Relaxed crystal structures

Eu2TiO4 (I4/mmm), relaxed in r2SCAN:
{"group": "I4/mmm", "cell": {"a": 3.883, "c": 12.328}, "sites": [["Eu", "4e", 0, 0, 0.356], ["Ti", "2a", 0, 0, 0], ["O", "4c", 0, 0.5, 0], ["O", "4e", 0, 0, 0.1632]]}

BaMn3O6 (C2), relaxed in r2SCAN:
{"group": "C2", "cell": {"a": 13.155, "b": 8.696, "c": 13.719, "beta": 111.6}, "sites": [["Ba", "2a", 0, 0, 0], ["Ba", "2a", 0, 0.4685, 0], ["Ba", "4c", 0.1358, 0.6812, 0.2364], ["Ba", "4c", 0.1438, 0.2452, 0.2439], ["Mn", "4c", 0.0752, 0.4445, 0.6929], ["Mn", "4c", 0.0777, 0.1087, 0.6913], ["Mn", "4c", 0.0812, 0.7773, 0.6866], ["Mn", "4c", 0.1479, 0.278, 0.4893], ["Mn", "4c", 0.1492, 0.6098, 0.4878], ["Mn", "4c", 0.1509, 0.9449, 0.4838], ["Mn", "4c", 0.1596, 0.2671, 0.9], ["Mn", "4c", 0.1801, 0.6089, 0.9059], ["Mn", "4c", 0.1982, 0.9337, 0.9058], ["O", "4c", 0.0214, 0.6155, 0.3657], ["O", "4c", 0.0209, 0.9415, 0.3616], ["O", "4c", 0.0215, 0.2753, 0.3675], ["O", "4c", 0.0322, 0.4511, 0.8283], ["O", "4c", 0.0572, 0.1101, 0.8486], ["O", "4c", 0.0842, 0.7806, 0.8759], ["O", "4c", 0.1155, 0.4452, 0.5581], ["O", "4c", 0.1182, 0.109, 0.5559], ["O", "4c", 0.1196, 0.7779, 0.5553], ["O", "4c", 0.1586, 0.2549, 0.0404], ["O", "4c", 0.1714, 0.2757, 0.7587], ["O", "4c", 0.1749, 0.6108, 0.7597], ["O", "4c", 0.1851, 0.9406, 0.7587], ["O", "4c", 0.1976, 0.5976, 0.0537], ["O", "4c", 0.1991, 0.4448, 0.4196], ["O", "4c", 0.202, 0.1085, 0.4217], ["O", "4c", 0.2034, 0.7807, 0.4211], ["O", "4c", 0.2271, 0.9301, 0.0555]]}
